Relaxed surfaces of Ti5GeSi8Al (P-1)

Miller indices refer to the conventional cell with roughly a = 4.9 Å, b = 7.7 Å, c = 11.8 Å, alpha = 102.1°, beta = 91.0°, gamma = 79.6°. A slab's termination, or an adsorbate's site, needn't be the most stable one. Unless it was free, the lattice is the bulk crystal's, which may come from another functional.

A (001) slab (2 Al, 2 Ge, 16 Si and 10 Ti atoms), relaxed in RPBE:
30
Lattice="4.9972 0 0 1.4045 7.6432 0 0 0 24.7283" pbc="T T F"
Ge 5.041 3.171 7.255
Ti 1.218 0.57 7.462
Si 3.856 5.735 7.554
Ti 2.52 3.504 8.047
Si 3.73 1.056 8.058
Si 1.359 6.065 8.103
Ti 5.055 4.601 9.75
Si 1.231 2.092 9.774
Al 3.848 7.18 9.755
Si 3.725 2.416 10.264
Si 2.529 5.037 10.364
Ti 6.348 7.6 10.358
Si 1.248 3.645 12.049
Ti 2.441 1.14 12.108
Si 5.031 6.211 12.096
Ti 3.751 4.005 12.62
Si 2.566 6.577 12.632
Si 4.944 1.501 12.679
Si 3.663 0.109 14.365
Ti 1.248 5.189 14.371
Si 2.467 2.73 14.464
Ti 1.137 0.545 14.979
Si 4.961 3.054 14.954
Al 3.748 5.609 14.974
Si 1.24 6.723 16.625
Ti 3.672 1.641 16.681
Si 2.461 4.09 16.671
Si 3.74 7.054 17.174
Ti 4.974 4.575 17.266
Ge 1.15 1.974 17.474

A (001) slab with N added as an adsorbate (2 Al, 2 Ge, 1 N, 16 Si and 10 Ti atoms), relaxed in RPBE with the first 18 atoms held:
31
Lattice="4.9972 0 0 1.4045 7.6432 0 0 0 24.7283" pbc="T T F"
Ge 5.041 3.171 6.005
Ti 1.218 0.57 6.212
Si 3.856 5.735 6.304
Si 3.73 1.056 6.808
Ti 2.52 3.504 6.797
Si 1.359 6.065 6.853
Si 1.231 2.092 8.524
Ti 5.055 4.601 8.5
Al 3.848 7.18 8.505
Si 3.725 2.416 9.014
Si 2.529 5.037 9.114
Ti 6.348 7.6 9.108
Si 1.248 3.645 10.799
Si 5.031 6.211 10.846
Ti 2.441 1.14 10.858
Si 4.944 1.501 11.429
Ti 3.751 4.005 11.37
Si 2.566 6.577 11.382
Si 3.662 0.116 13.109
Ti 1.242 5.188 13.088
Si 2.433 2.712 13.179
Si 4.921 3.063 13.675
Al 3.743 5.637 13.719
Ti 1.126 0.533 13.781
Si 2.353 4.184 15.3
Si 6.206 6.661 15.408
Ti 3.745 1.691 15.545
Si 3.739 6.923 16.002
Ti 4.866 4.423 16.101
Ge 1.334 1.928 16.279
N 4.705 2.648 16.939

A (001) slab with N added as an adsorbate (2 Al, 2 Ge, 1 N, 16 Si and 10 Ti atoms), relaxed in RPBE with the first 18 atoms held:
31
Lattice="4.9972 0 0 1.4045 7.6432 0 0 0 24.7283" pbc="T T F"
Ge 5.041 3.171 6.005
Ti 1.218 0.57 6.212
Si 3.856 5.735 6.304
Si 3.73 1.056 6.808
Ti 2.52 3.504 6.797
Si 1.359 6.065 6.853
Si 1.231 2.092 8.524
Ti 5.055 4.601 8.5
Al 3.848 7.18 8.505
Si 3.725 2.416 9.014
Si 2.529 5.037 9.114
Ti 6.348 7.6 9.108
Si 1.248 3.645 10.799
Si 5.031 6.211 10.846
Ti 2.441 1.14 10.858
Si 4.944 1.501 11.429
Ti 3.751 4.005 11.37
Si 2.566 6.577 11.382
Si 3.676 0.089 13.104
Ti 1.242 5.211 13.126
Si 2.461 2.728 13.21
Ti 1.171 0.53 13.708
Si 4.953 3.037 13.673
Al 3.726 5.577 13.74
Si 1.241 6.747 15.433
Ti 3.648 1.674 15.482
Si 2.245 4.141 15.478
Si 3.813 6.942 15.956
Ti 4.806 4.518 16.056
Ge 1.047 1.232 16.505
N 3.415 3.306 16.539

A (001) slab with N added as an adsorbate (2 Al, 2 Ge, 1 N, 16 Si and 10 Ti atoms), relaxed in RPBE with the first 18 atoms held:
31
Lattice="4.9972 0 0 1.4045 7.6432 0 0 0 24.7283" pbc="T T F"
Ge 5.041 3.171 6.005
Ti 1.218 0.57 6.212
Si 3.856 5.735 6.304
Si 3.73 1.056 6.808
Ti 2.52 3.504 6.797
Si 1.359 6.065 6.853
Si 1.231 2.092 8.524
Ti 5.055 4.601 8.5
Al 3.848 7.18 8.505
Si 3.725 2.416 9.014
Si 2.529 5.037 9.114
Ti 6.348 7.6 9.108
Si 1.248 3.645 10.799
Si 5.031 6.211 10.846
Ti 2.441 1.14 10.858
Si 4.944 1.501 11.429
Ti 3.751 4.005 11.37
Si 2.566 6.577 11.382
Si 3.67 0.11 13.103
Ti 1.24 5.193 13.143
Si 2.469 2.763 13.225
Ti 1.158 0.592 13.736
Si 4.954 3.043 13.659
Al 3.742 5.629 13.714
Si 1.343 6.639 15.334
Ti 3.677 1.616 15.393
Si 2.502 4.073 15.447
Ti 4.966 4.624 16.018
Si 3.429 7.359 16.171
Ge 1.136 2.057 16.326
N 4.984 6.595 16.523
